Relaxed surfaces of LaN2Li3 (Ia-3)

Miller indices refer to the conventional cell with roughly a = 10.9 Å. A slab's termination, or an adsorbate's site, needn't be the most stable one. Unless it was free, the lattice is the bulk crystal's, which may come from another functional.

A (111) slab (32 La, 96 Li and 64 N atoms), relaxed in r2SCAN:
192
Lattice="15.3071 0 0 7.6536 13.2563 0 0 0 27.2458" pbc="T T F"
Li 2.646 0.736 8.028
La 5.816 1.042 8.017
Li 13.347 1.923 8.028
La 11.496 4.516 8.017
La 5.648 7.698 8.017
Li 6.968 10.597 8.028
Li 9.038 0.651 8.141
Li 3.699 5.103 8.141
Li 10.224 7.502 8.141
Li 14.745 4.318 8.352
Li 19.503 10.61 8.352
Li 11.674 11.585 8.352
Li 13.114 7.579 8.566
Li 17.494 7.568 8.566
Li 15.314 11.367 8.566
N 13.326 5.599 8.848
Li 15.358 6.747 8.835
N 19.103 8.741 8.848
Li 13.471 9.838 8.835
Li 17.092 9.927 8.835
N 13.493 12.173 8.848
N 15.053 2.356 8.891
N 21.048 11.858 8.891
N 9.821 12.299 8.891
N 7.775 1.993 8.987
N 5.492 5.526 8.987
N 9.694 5.737 8.987
N 3.935 1.935 9.102
N 11.664 2.44 9.102
N 17.294 5.573 9.108
N 11.486 8.749 9.108
N 15.307 8.838 9.071
N 7.362 8.881 9.102
N 17.141 12.191 9.108
La 7.654 4.419 9.252
La 0 0 9.536
La 17.137 3.274 9.682
La 9.574 10.035 9.682
La 19.21 13.204 9.682
Li 9.7 2.55 9.841
Li 5.012 3.581 9.841
Li 8.249 7.125 9.841
Li 8.051 0.059 10.049
Li 3.334 0.157 10.031
Li 13.504 2.809 10.031
Li 3.679 6.254 10.049
Li 11.231 6.943 10.049
Li 6.123 10.29 10.031
Li 7.187 1.96 10.962
Li 10.016 5.244 10.962
Li 16.79 5.953 10.984
Li 5.758 6.052 10.962
Li 12.067 8.996 10.984
Li 17.064 11.564 10.984
Li 4.408 1.792 11.171
Li 11.551 2.921 11.171
Li 7.002 8.543 11.171
La 13.51 5.469 11.288
La 19.123 8.965 11.288
La 13.289 12.078 11.288
La 15.307 8.838 11.379
N 5.813 3.251 11.738
N 9.586 3.409 11.738
N 7.562 6.597 11.738
Li 15.204 2.348 11.856
Li 20.979 11.993 11.856
Li 9.738 12.172 11.856
N 0 0 11.97
N 3.707 0.113 12.056
N 7.532 0.128 12.106
N 13.356 3.154 12.056
N 17.058 3.217 12.137
N 11.431 6.459 12.106
N 3.998 6.669 12.106
N 5.898 9.99 12.056
N 9.564 10.131 12.137
N 19.299 13.164 12.137
Li 13.202 1.112 12.172
Li 2.016 1.267 12.172
N 15.442 6.507 12.238
N 13.221 9.886 12.238
N 17.258 10.12 12.238
Li 7.743 10.877 12.172
La 9.646 1.156 12.792
La 3.832 4.324 12.792
La 7.654 4.419 12.819
La 9.483 7.776 12.792
Li 6.124 1.541 12.998
Li 10.91 4.533 12.998
Li 15.873 4.595 12.99
Li 5.926 7.182 12.998
Li 11.351 10.469 12.99
Li 18.698 11.448 12.99
Li 17.139 7.216 13.146
Li 12.987 8.061 13.146
Li 15.795 11.235 13.146
Li 14.819 6.44 14.1
Li 17.627 9.614 14.1
Li 13.475 10.459 14.1
Li 16.837 2.878 14.248
Li 9.381 10.493 14.248
Li 19.704 13.142 14.248
Li 11.916 6.227 14.256
Li 19.264 7.206 14.256
Li 14.742 13.08 14.256
La 0 0 14.427
La 3.822 0.094 14.454
La 13.315 3.262 14.454
La 5.825 9.9 14.454
N 13.357 7.555 15.008
N 17.393 7.789 15.008
N 15.172 11.168 15.008
N 5.902 1.201 15.109
Li 5.638 3.152 15.074
Li 9.759 3.307 15.074
N 15.428 4.291 15.14
N 11.315 4.511 15.109
Li 7.564 6.798 15.074
N 5.743 7.544 15.109
N 11.309 11.006 15.14
N 19.184 11.216 15.14
N 9.604 1.265 15.19
N 3.947 4.306 15.19
N 9.41 7.685 15.19
N 7.654 4.419 15.276
Li 7.757 2.071 15.39
Li 5.569 5.503 15.39
Li 9.635 5.682 15.39
N 13.375 1.01 15.508
N 1.841 1.168 15.508
N 7.745 11.078 15.508
La 15.307 8.838 15.867
La 17.325 5.597 15.958
La 11.492 8.71 15.958
La 17.104 12.206 15.958
Li 11.41 1.498 16.075
Li 3.246 2.627 16.075
Li 8.305 9.132 16.075
Li 15.774 2.458 16.284
Li 13.55 6.111 16.262
Li 18.547 8.679 16.262
Li 9.549 11.623 16.284
Li 13.824 11.723 16.262
Li 20.598 12.431 16.284
Li 9.457 1.61 17.215
Li 4.32 4.262 17.215
Li 14.909 4.36 17.196
Li 9.184 7.385 17.215
Li 19.384 10.732 17.196
Li 11.629 11.421 17.196
Li 2.642 0.838 17.405
Li 13.261 1.869 17.405
Li 7.058 10.55 17.405
La 5.824 1.145 17.564
La 11.404 4.471 17.564
La 5.733 7.64 17.564
La 7.654 4.419 17.71
La 0 0 17.994
N 11.297 1.979 18.143
N 3.719 2.484 18.143
N 13.473 5.485 18.138
N 7.945 8.794 18.143
N 19.128 8.926 18.138
N 13.32 12.102 18.138
N 15.307 8.838 18.175
N 15.185 2.426 18.259
N 20.921 11.938 18.259
N 9.815 12.149 18.259
N 7.908 2.063 18.355
N 5.486 5.376 18.355
N 17.122 5.502 18.397
N 9.566 5.817 18.355
Li 13.522 7.748 18.411
Li 17.143 7.837 18.411
N 11.511 8.934 18.397
Li 15.256 10.928 18.411
N 17.288 12.077 18.397
Li 15.301 6.309 18.68
Li 13.12 10.108 18.68
Li 17.5 10.097 18.68
Li 8.216 0.101 18.894
Li 3.633 6.09 18.894
Li 11.111 7.065 18.894
Li 13.922 3.767 19.105
Li 20.391 10.173 19.105
Li 11.609 12.572 19.105
Li 9.614 2.495 19.218
La 17.145 3.376 19.228
Li 5.008 3.683 19.218
Li 8.339 7.078 19.218
La 9.659 9.977 19.228
La 19.118 13.159 19.228

A (111) slab (32 La, 96 Li and 64 N atoms), relaxed in r2SCAN with the first 96 atoms held:
192
Lattice="15.3071 0 0 7.6536 13.2563 0 0 0 29.0306" pbc="T T F"
Li 7.188 2.006 11.837
Li 9.976 5.222 11.837
Li 5.797 6.029 11.837
Li 17.065 6.086 11.999
Li 12.045 8.691 11.999
Li 16.811 11.735 11.999
Li 4.292 1.826 12.092
Li 11.58 2.805 12.092
La 13.489 5.469 12.133
Li 7.088 8.626 12.092
La 19.134 8.947 12.133
La 13.299 12.097 12.133
La 15.307 8.838 12.288
N 3.675 0.088 12.829
Li 15.208 2.332 12.76
N 5.74 3.138 12.829
N 13.394 3.138 12.829
N 9.719 3.402 12.829
N 7.501 6.716 12.829
N 5.892 10.03 12.829
Li 20.991 12.004 12.76
Li 9.723 12.176 12.76
N 0 0 12.953
N 7.654 0 12.953
N 3.827 6.628 12.953
N 11.48 6.628 12.953
Li 13.238 1.08 13.146
Li 1.97 1.252 13.146
N 17.068 3.226 13.077
N 15.459 6.54 13.077
N 13.242 9.854 13.077
N 9.567 10.118 13.077
N 17.22 10.118 13.077
Li 7.753 10.924 13.146
N 19.286 13.168 13.077
La 7.654 4.419 13.618
La 9.662 1.16 13.773
La 3.827 4.309 13.773
Li 15.872 4.63 13.814
La 9.472 7.788 13.773
Li 11.381 10.452 13.814
Li 18.668 11.431 13.814
Li 6.149 1.521 13.907
Li 10.915 4.565 13.907
Li 5.896 7.17 13.907
Li 17.164 7.228 14.069
Li 12.985 8.034 14.069
Li 15.773 11.251 14.069
Li 14.841 6.425 14.961
Li 17.63 9.641 14.961
Li 13.45 10.447 14.961
Li 16.811 2.898 15.124
Li 9.411 10.505 15.124
Li 19.699 13.11 15.124
Li 11.946 6.245 15.216
Li 19.233 7.223 15.216
Li 14.742 13.045 15.216
La 3.827 0.11 15.258
La 13.299 3.259 15.258
La 5.835 9.887 15.258
La 0 0 15.413
Li 5.684 3.167 15.884
Li 9.723 3.339 15.884
Li 7.554 6.751 15.884
N 5.892 1.193 15.953
N 11.328 4.507 15.953
N 5.74 7.557 15.953
N 13.394 7.557 15.953
N 17.373 7.821 15.953
N 15.155 11.135 15.953
N 7.654 4.419 16.078
N 15.307 4.419 16.078
N 11.48 11.047 16.078
N 19.134 11.047 16.078
N 13.242 1.017 16.202
N 1.913 1.28 16.202
N 9.567 1.28 16.202
N 3.979 4.331 16.202
N 9.415 7.645 16.202
N 7.806 10.959 16.202
Li 7.753 2.087 16.271
Li 5.584 5.499 16.271
Li 9.623 5.671 16.271
La 15.307 8.838 16.742
Li 11.381 1.614 16.939
Li 3.361 2.593 16.939
La 17.316 5.578 16.898
La 11.48 8.728 16.898
Li 8.219 9.049 16.939
La 17.125 12.207 16.898
Li 13.803 5.94 17.031
Li 18.569 8.984 17.031
Li 13.55 11.589 17.031
Li 15.773 2.413 17.194
Li 9.51 11.647 17.194
Li 20.638 12.453 17.194
Li 2.474 0.85 8.906
La 5.722 1.131 8.876
Li 13.334 1.718 8.906
La 11.467 4.39 8.876
La 5.772 7.735 8.876
Li 7.152 10.689 8.906
Li 9.116 0.861 9.105
Li 14.683 4.215 9.133
Li 3.841 4.932 9.105
Li 10.004 7.464 9.105
Li 19.623 10.609 9.133
Li 11.616 11.689 9.133
La 7.654 4.419 9.197
Li 13.07 7.406 9.375
Li 17.665 7.616 9.375
Li 15.186 11.491 9.375
N 15.068 2.312 9.719
N 13.253 5.431 9.702
N 19.284 8.762 9.702
N 21.078 11.893 9.719
N 9.775 12.308 9.719
N 13.384 12.319 9.702
Li 15.568 6.772 9.812
Li 13.388 9.645 9.812
Li 16.966 10.096 9.812
N 7.708 2.159 9.871
N 5.67 5.502 9.871
N 9.583 5.596 9.871
N 15.307 8.838 9.949
N 3.891 2.056 9.964
N 11.581 2.342 9.964
N 17.424 5.625 10.004
N 11.466 8.61 10.004
N 7.489 8.858 9.964
N 17.03 12.277 10.004
La 0 0 10.478
La 17.11 3.361 10.619
La 9.663 10.014 10.619
La 19.148 13.137 10.619
Li 3.332 0.161 10.849
Li 13.502 2.806 10.849
Li 6.126 10.29 10.849
Li 8.014 0.135 10.896
Li 9.584 2.768 10.874
Li 5.259 3.573 10.874
Li 3.763 6.248 10.896
Li 8.118 6.916 10.874
Li 11.183 6.873 10.896
Li 14.946 4.284 18.135
Li 19.431 10.802 18.135
Li 11.544 11.427 18.135
Li 2.395 0.846 18.157
Li 9.459 1.613 18.182
Li 13.377 1.651 18.157
Li 4.321 4.258 18.182
Li 9.181 7.385 18.182
Li 7.189 10.759 18.157
La 5.851 1.058 18.412
La 11.466 4.538 18.412
La 5.644 7.661 18.412
La 7.654 4.419 18.553
N 13.584 5.398 19.027
N 19.148 9.065 19.027
N 13.19 12.05 19.027
N 11.38 2.077 19.067
N 3.762 2.363 19.067
N 7.818 8.817 19.067
N 15.307 8.838 19.081
N 15.253 2.26 19.159
Li 13.648 7.579 19.219
Li 17.226 8.03 19.219
Li 15.047 10.903 19.219
N 21.031 12.08 19.159
N 9.638 12.173 19.159
N 7.893 2.107 19.312
N 5.532 5.367 19.312
N 17.23 5.356 19.328
N 9.536 5.782 19.312
N 11.33 8.913 19.328
N 17.361 12.244 19.328
Li 15.429 6.185 19.656
Li 12.949 10.059 19.656
Li 17.544 10.269 19.656
La 0 0 19.833
Li 8.278 0.204 19.897
Li 13.845 3.558 19.925
Li 3.691 5.986 19.897
Li 10.992 7.067 19.897
Li 20.61 10.211 19.925
Li 11.466 12.744 19.925
Li 9.626 2.701 20.124
Li 5.179 3.569 20.124
Li 8.155 6.986 20.124
La 11.494 0.028 20.155
La 1.931 3.288 20.155
La 9.535 9.94 20.155

A (110) slab (16 La, 48 Li and 32 N atoms), relaxed in r2SCAN with the first 41 atoms held:
96
Lattice="9.3737 0 0 -3.1246 8.8376 0 0 0 30.008" pbc="T T F"
Li -0.861 2.805 12.112
N -3 8.75 12.06
N 6.249 2.209 12.212
La 5.429 4.529 12.212
N 0 6.628 12.212
La 3.945 8.728 12.212
Li 3.986 1.614 12.311
N 3 4.507 12.364
Li -2.263 7.012 12.678
Li 0.954 4.565 12.777
Li -1.116 5.222 13.716
La 0.82 1.16 14.03
Li 2.931 3.339 13.969
N -0.124 3.402 13.973
N 3.249 1.28 14.125
Li 3.318 5.671 14.069
N 6.373 5.699 14.125
Li 7.365 2.809 14.182
La 0.82 7.788 14.22
Li 5.295 1.667 14.281
N 3.249 7.645 14.277
Li 5.295 7.317 14.534
Li 7.111 0.211 15.474
Li -2.008 6.832 15.573
Li 3.318 2.087 15.939
N 6.373 2.122 15.887
N 0 0 16.039
La 0.665 4.419 16.039
N 3.125 4.419 16.039
La 5.585 4.419 16.039
Li 2.931 6.751 16.138
N -0.124 6.716 16.191
Li 8.258 2.006 16.504
Li -0.861 8.626 16.604
Li 0.954 1.521 17.543
N 3 1.193 17.8
Li 0.954 7.17 17.796
La 5.429 1.05 17.857
Li -1.116 6.029 17.896
N -0.124 3.138 17.952
N 3 7.557 17.952
Li 3.713 4.273 7.3
Li 0.87 5.369 7.586
La 3.952 8.712 8.23
La 2.374 0.192 8.269
N -0.184 6.848 8.444
Li 6.785 6.782 8.407
N 2.539 4.887 8.496
N 6.575 1.978 8.676
Li -0.729 2.235 8.685
N -3.085 8.783 8.692
Li 6.101 3.871 8.873
Li 1.847 6.643 8.992
Li 4.055 5.893 9.623
Li 5.121 1.395 9.989
N 6.12 5.524 9.972
La -0.812 5.423 10.249
N 3.011 7.709 10.213
N 3.151 0.991 10.32
La 2.249 3.32 10.296
Li 7.195 2.483 10.437
N -0.119 3.096 10.363
Li 6.007 7.567 10.379
Li 0.267 1.044 10.468
Li 1.003 8.054 10.653
Li -1.007 8.664 11.568
Li 2.303 6.256 11.691
Li 3.36 5.381 17.949
N 6.338 5.454 18.031
La 5.417 7.691 18.012
Li 2.915 3.134 18.099
Li 7.312 3.606 18.383
Li 8.433 1.844 19.475
Li 5.283 4.489 19.517
Li 2.865 6.739 19.675
N 6.353 2.322 19.831
N 3.226 4.497 19.809
Li 7.063 5.913 19.822
La 2.175 0.081 19.896
La 0.731 4.26 19.915
N -0.34 6.482 20.019
N 5.931 8.821 20.073
Li 6.935 0.114 20.427
Li 4.098 2.476 20.398
Li 1.098 7.157 21.161
Li 5.435 7.376 21.252
N 6.081 5.401 21.516
N 3.036 7.41 21.525
Li -0.16 1.106 21.597
N 3.261 1.13 21.584
N -0.129 2.983 21.705
Li -1.424 6.14 21.748
La 6.918 3.178 21.874
La 3.741 5.305 21.966
Li 4.918 0.259 22.095
Li 1.84 2.276 22.259

A (321) slab (32 La, 96 Li and 64 N atoms), relaxed in r2SCAN with the first 72 atoms held:
192
Lattice="9.3737 0 0 -3.1246 23.382 0 0 0 26.9223" pbc="T T F"
Li 0.954 23.288 11.319
N -0.124 15.064 11.383
La 2.305 14.948 11.484
La 3.945 3.423 11.628
La 0.665 9.186 11.556
N 3.125 9.186 11.556
La 5.585 9.186 11.556
N 6.249 20.877 11.556
N 6.373 3.307 11.728
Li 2.171 18.466 11.793
Li 3.986 20.347 11.845
Li 2.008 0.834 11.991
Li 8.42 3.081 12.079
N 0.124 1.419 12.222
Li 6.442 1.373 12.177
Li 3.318 6.95 12.225
N 6.373 6.965 12.164
N 0.124 18.656 12.164
Li 0.954 12.361 12.316
N 3 12.778 12.337
La -2.305 18.685 12.315
Li 7.111 5.025 12.399
La 5.429 12.923 12.387
Li 5.388 16.186 12.688
Li 8.258 7.058 12.786
Li -1.116 11.315 12.784
Li 2.931 22.519 12.847
N -0.124 22.58 12.83
N 0 5.01 13.002
N 3.125 16.701 13.002
Li 1.116 2.963 13.219
N 6.373 10.823 13.175
Li 3.318 10.884 13.158
Li -2.008 22.088 13.221
Li 0.861 17.216 13.317
Li 2.263 4.996 13.606
La 0.82 20.48 13.618
La -0.82 14.718 13.69
N 3.249 20.625 13.668
Li 5.295 21.042 13.689
N 3 3.056 13.841
Li 6.056 3.071 13.779
N -0.124 8.602 13.783
Li 2.931 8.647 13.827
N 6.125 14.747 13.841
Li 0.954 6.94 13.926
Li 7.365 9.187 14.013
Li 2.263 13.056 14.16
Li 4.078 14.937 14.212
N 3 6.714 14.276
La 3.789 0.835 14.449
N 6.249 0.835 14.449
La 8.709 0.835 14.449
La 5.429 6.597 14.377
N 0 12.526 14.449
La 3.945 18.455 14.521
N 6.373 18.338 14.621
Li 5.295 10.115 14.686
Li 7.111 11.996 14.737
Li 2.008 15.865 14.884
Li -0.954 18.112 14.972
N 3.249 10.306 15.057
N 0.124 16.45 15.114
Li 6.442 16.405 15.07
Li 3.318 21.981 15.118
N 6.373 21.997 15.057
Li 4.078 4.01 15.209
N 6.125 4.427 15.229
La 0.82 10.335 15.208
La 8.554 4.572 15.28
Li -2.263 20.057 15.292
Li -0.861 7.836 15.581
Li 7.511 0.376 7.717
La 5.447 8.216 7.731
Li 6.095 21.286 7.751
La 7.189 13.428 7.879
Li 1.949 14.135 8.29
Li -0.654 19.77 8.285
N 6.56 1.894 8.356
Li 8.903 1.923 8.418
Li 4.632 2.053 8.38
Li 8.137 6.644 8.369
Li 1.472 7.775 8.403
N 3.399 7.993 8.376
N -0.056 13.601 8.381
N 6.692 19.553 8.38
La -0.825 23.263 8.424
La -2.273 17.451 8.527
La 2.355 17.572 8.513
N 6.24 23.182 8.461
La 0.915 11.44 8.603
Li 4.018 6.046 8.904
N 6.224 6.291 8.867
Li 2.015 3.234 8.97
N 3.013 11.836 8.973
N 0.081 17.651 8.983
Li 5.043 11.491 9.096
Li 8.032 9.203 9.249
Li 3.402 9.761 9.328
N 6.238 9.949 9.308
Li 3.998 13.525 9.289
Li 0.135 15.44 9.309
N 3.067 15.498 9.252
N 0.126 3.608 9.423
La 7.066 3.869 9.364
La 2.335 21.289 9.446
N -0.03 21.296 9.487
N -0.113 7.668 9.645
N 3.05 1.68 9.793
N 6.134 13.524 9.795
Li 5.045 15.516 9.781
Li 5.196 19.401 9.795
Li -2.145 20.698 9.808
Li 5.911 1.074 9.916
Li 3.099 7.659 10.209
N 3.133 19.17 10.164
Li 7.356 11.373 10.284
Li 0.324 19.206 10.322
Li 7.313 7.085 10.366
Li -0.445 13.368 10.432
Li 0.833 2.2 10.546
La 0.804 5.495 10.709
N 6.096 17.014 10.708
N 3.24 5.569 10.765
Li 5.303 6.062 10.792
N -0.058 11.339 10.839
La 5.445 23.01 10.797
Li 2.834 11.539 10.897
Li 7.209 15.271 10.908
Li -0.152 17.03 10.983
Li 4.169 17.491 11.046
N 2.983 22.903 10.966
Li -0.726 21.466 11.319
N 6.353 8.481 15.648
Li 2.077 2.998 15.651
Li 6.022 14.154 15.842
N 3.092 14.313 15.787
N -0.112 20.002 15.814
Li -1.118 22.087 15.787
Li 6.274 2.46 15.857
N 0.185 2.574 15.924
Li 0.937 18.008 16.234
Li 3.917 8.855 16.281
Li -0.868 12.544 16.322
Li 1.22 13.682 16.303
Li 6.159 0.332 16.643
La 3.887 12.049 16.634
N 6.462 12.082 16.613
Li 6.208 18.048 16.556
La 2.278 6.351 16.721
Li 2.301 20.046 16.675
N 2.961 0.287 16.843
Li 1.023 0.975 16.76
N -0.214 6.301 16.902
Li 6.729 6.887 16.922
N 3.01 17.965 16.904
N 3.062 21.786 17.017
Li 1.163 22.215 17.043
N 6.16 16.011 17.064
Li 5.956 4.276 17.23
N 3.069 3.951 17.28
N -0.216 9.766 17.264
La -0.718 15.748 17.319
Li 8.318 1.992 17.398
La 6.902 9.908 17.422
La 3.907 15.791 17.439
La 5.37 21.683 17.352
Li 1.135 3.518 17.584
N 6.142 2.019 17.699
Li 1.793 9.652 17.751
N -0.106 13.496 17.827
Li 0.073 7.967 17.899
N 3.071 8.162 17.946
Li 4.383 18.944 17.923
N 6.304 19.395 17.951
Li 7.339 13.097 18.087
La -0.843 19.87 18.114
N 9.125 0.362 18.213
La 4.009 1.973 18.247
Li 0.422 11.429 18.174
N 5.913 5.935 18.332
N 2.488 11.468 18.328
Li 7.847 5.737 18.436
N -0.221 17.774 18.388
Li 1.667 17.884 18.425
Li 4.256 5.018 18.537
Li -1.55 23.365 18.507
Li 4.705 7.383 18.591
Li 6.876 17.601 18.631
Li 1.539 13.108 18.821
Li 7.291 0.79 18.86
Li 3.286 9.859 19.13
